Relaxed surfaces of Sr5Ni2Pd11 (R-3m)

Miller indices refer to the conventional cell with roughly a = 5.5 Å, c = 39.5 Å. A slab's termination, or an adsorbate's site, needn't be the most stable one. Unless it was free, the lattice is the bulk crystal's, which may come from another functional.

A (0001) slab (2 Ni, 11 Pd and 5 Sr atoms, net moment 2.2 μB), relaxed in r2SCAN with the first 9 atoms held:
18
Lattice="5.5072 0 0 -2.7536 4.7694 0 0 0 27.8378" pbc="T T F"
Sr 0 3.18 11.664
Pd 2.754 1.59 12.245
Sr 0 0 12.936
Pd 2.754 0.001 14.546
Pd 1.378 2.384 14.546
Pd 4.129 2.384 14.546
Sr 0 0 16.537
Ni 0 3.18 16.513
Ni 2.754 1.59 16.561
Pd 0 0 7.843
Sr 0 3.18 8.114
Pd 1.382 0.798 10.015
Pd 4.126 0.798 10.015
Pd 2.754 3.174 10.015
Pd -1.371 2.388 18.529
Pd 1.371 2.388 18.529
Pd 0 4.763 18.529
Sr 0 0 20.096

A (0001) slab (4 Ni, 22 Pd and 10 Sr atoms, net moment 4.6 μB), relaxed in r2SCAN with the first 16 atoms held:
36
Lattice="5.5072 0 0 0 9.5388 0 0 0 28.5293" pbc="T T F"
Pd 2.754 1.59 12.245
Pd 0 6.359 12.245
Sr 0 0 12.936
Sr 2.754 4.769 12.936
Pd 2.754 0.001 14.546
Pd 1.378 2.384 14.546
Pd 4.129 2.384 14.546
Pd 0 4.771 14.546
Pd 1.376 7.153 14.546
Pd 4.131 7.153 14.546
Sr 0 0 16.537
Ni 0 3.18 16.513
Sr 2.754 4.769 16.537
Ni 2.754 7.949 16.513
Ni 2.754 1.59 16.561
Ni 0 6.359 16.561
Pd 0 0.022 7.811
Sr 0 3.095 8.242
Sr 2.754 8.072 8.15
Pd 1.381 0.806 10.008
Pd 4.126 0.806 10.008
Pd 2.754 3.2 9.994
Pd 1.385 5.55 9.973
Pd 4.122 5.55 9.973
Pd 0 7.929 9.979
Sr 2.754 7.934 11.636
Sr 0 3.193 11.665
Pd 1.383 2.374 18.507
Pd 4.124 2.374 18.507
Pd 0 4.786 18.52
Pd 1.381 7.163 18.519
Pd 4.126 7.163 18.519
Pd 2.754 9.525 18.507
Sr 0 0.059 20.162
Sr 2.754 4.696 20.235
Pd 0 3.168 20.694

A (01-12) slab (6 Ni, 33 Pd and 15 Sr atoms, net moment 7.2 μB), relaxed in r2SCAN with the first 21 atoms held:
54
Lattice="5.5072 0 0 0 13.5088 0 0 0 28.908" pbc="T T F"
Sr 2.754 2.865 11.937
Pd 0 4.509 12.335
Sr 0 11.264 12.335
Sr 2.754 6.153 12.734
Pd 2.754 13.198 12.805
Sr 0 1.255 13.183
Ni 2.754 10.866 13.875
Pd 1.376 8.767 14.185
Pd 4.131 8.767 14.185
Pd 0 6.343 14.415
Pd 1.377 3.948 14.653
Pd 4.13 3.948 14.653
Pd 2.754 1.552 14.891
Pd 1.378 12.638 15.121
Pd 4.129 12.638 15.121
Ni 0 10.539 15.431
Sr 2.754 6.641 16.123
Pd 0 8.206 16.501
Sr 0 1.743 16.573
Pd 2.754 3.387 16.971
Sr 2.754 10.141 16.971
Pd 2.754 5.718 7.778
Sr 0 7.176 7.977
Sr 2.754 12.222 7.972
Pd 0 0.727 8.222
Sr 2.754 2.704 8.363
Ni 0 11.972 9.338
Pd 1.364 9.886 9.564
Pd 4.143 9.886 9.564
Pd 2.754 7.513 9.776
Pd 1.367 5.107 10.035
Pd 4.14 5.107 10.035
Pd 0 2.702 10.188
Pd 1.391 0.284 10.48
Pd 4.116 0.284 10.48
Ni 2.754 11.647 10.83
Sr 0 7.754 11.465
Pd 2.754 9.312 11.87
Sr 0 4.997 17.382
Pd 0 12.059 17.434
Sr 2.754 0.108 17.775
Ni 0 9.671 18.671
Pd 1.373 7.562 18.775
Pd 4.134 7.562 18.775
Pd 2.754 5.135 19.128
Pd 1.368 2.765 19.291
Pd 4.139 2.765 19.291
Pd 0 0.405 19.538
Pd 1.391 11.532 19.722
Pd 4.116 11.532 19.722
Ni 2.754 9.402 19.935
Sr 0 5.528 20.85
Pd 2.754 7.093 21.017
Sr 2.754 0.63 21.123

A (10-11) slab (6 Ni, 33 Pd and 15 Sr atoms, net moment 7.2 μB), relaxed in r2SCAN with the first 20 atoms held:
54
Lattice="5.5072 0 0 -2.7536 13.2252 0 0 0 29.0855" pbc="T T F"
Pd 2.754 4.452 11.916
Ni 2.754 0.167 12.435
Pd 1.378 2.263 12.981
Pd 4.129 2.263 12.981
Sr 0 8.579 13.018
Pd 2.754 6.899 13.221
Sr 0 5.22 13.424
Pd -1.378 11.535 13.461
Pd 1.378 11.535 13.461
Ni 0 0.406 14.007
Pd 2.754 9.346 14.526
Sr 2.754 4.148 15.156
Pd 0 2.55 15.35
Sr 2.754 0.573 15.588
Pd -1.377 7.186 15.588
Pd 1.377 7.186 15.588
Pd 2.754 11.822 15.827
Sr 0 10.224 16.021
Pd 0 5.026 16.651
Ni 0 0.74 17.17
Sr 2.754 8.278 8.035
Ni 2.754 12.815 7.975
Pd 1.357 1.71 8.339
Pd 4.15 1.71 8.339
Sr 2.754 4.531 8.325
Pd 0 6.272 8.506
Pd -1.378 10.946 8.837
Pd 1.378 10.946 8.837
Ni 0 13.062 9.187
Pd 0 8.736 9.733
Sr 0 3.612 10.418
Pd 2.754 1.984 10.646
Pd 1.401 6.601 10.792
Pd 4.106 6.601 10.792
Sr 0 0.007 10.928
Pd 0 11.226 11.139
Sr 2.754 9.608 11.286
Pd 1.364 2.835 17.737
Pd 4.143 2.835 17.737
Sr 2.754 9.147 17.756
Pd 0 7.514 17.908
Sr 2.754 5.76 18.166
Pd -1.39 12.09 18.215
Pd 1.39 12.09 18.215
Ni 2.754 0.972 18.765
Pd 0 9.953 19.333
Pd 2.754 3.202 20.04
Sr 0 1.103 20.142
Pd -1.384 7.781 20.224
Pd 1.384 7.781 20.224
Sr 0 4.952 20.292
Pd 0 12.394 20.518
Sr 2.754 10.456 20.991
Pd 2.754 5.66 21.213

A (01-15) slab (6 Ni, 33 Pd and 15 Sr atoms, net moment 8.2 μB), relaxed in r2SCAN with the first 18 atoms held:
54
Lattice="5.5072 0 0 2.7536 15.3481 0 0 0 27.1221" pbc="T T F"
Sr 2.754 0.61 11.78
Pd 2.754 3.969 11.955
Sr 2.754 7.327 12.13
Ni 5.507 11.252 12.647
Sr 5.507 5.416 12.831
Pd 5.507 8.705 12.963
Pd 4.129 13.346 12.986
Pd 6.885 13.346 12.986
Pd 5.507 0.378 13.498
Pd 1.377 2.734 13.995
Pd 4.13 2.734 13.995
Sr 2.754 10.408 13.995
Pd 2.754 5.089 14.492
Pd 1.378 7.469 15.004
Pd 4.129 7.469 15.004
Pd 5.507 12.11 15.027
Sr 2.754 0.052 15.159
Ni 5.507 9.564 15.342
Sr 5.507 3.288 7.747
Pd 5.507 6.545 7.933
Sr 5.507 9.868 8.048
Sr 2.754 7.406 8.494
Ni 2.754 13.729 8.659
Pd 2.754 11.249 8.911
Pd 1.378 0.529 8.986
Pd 4.129 0.529 8.986
Pd 2.754 2.851 9.408
Pd 1.363 5.16 9.935
Pd 4.145 5.16 9.935
Sr 5.507 12.944 9.993
Pd 5.507 7.564 10.412
Pd 4.137 9.925 10.873
Pd 6.877 9.925 10.873
Pd 2.754 14.565 10.969
Sr 5.507 2.494 11.104
Ni 2.754 12.011 11.283
Sr 2.754 13.488 15.855
Pd 5.507 1.48 16.014
Sr 5.507 4.765 16.206
Ni 2.754 8.794 16.672
Pd 2.754 6.243 16.978
Pd 4.133 10.881 17.09
Pd 6.882 10.881 17.09
Sr 2.754 2.812 17.389
Pd 5.507 13.18 17.577
Pd 1.361 0.102 17.986
Pd 4.147 0.102 17.986
Sr 5.507 8.04 18.143
Pd 5.507 2.552 18.521
Pd 1.35 5.013 18.954
Pd 4.157 5.013 18.954
Pd 2.754 9.485 19.005
Ni 2.754 7.051 19.298
Sr 2.754 12.858 19.257
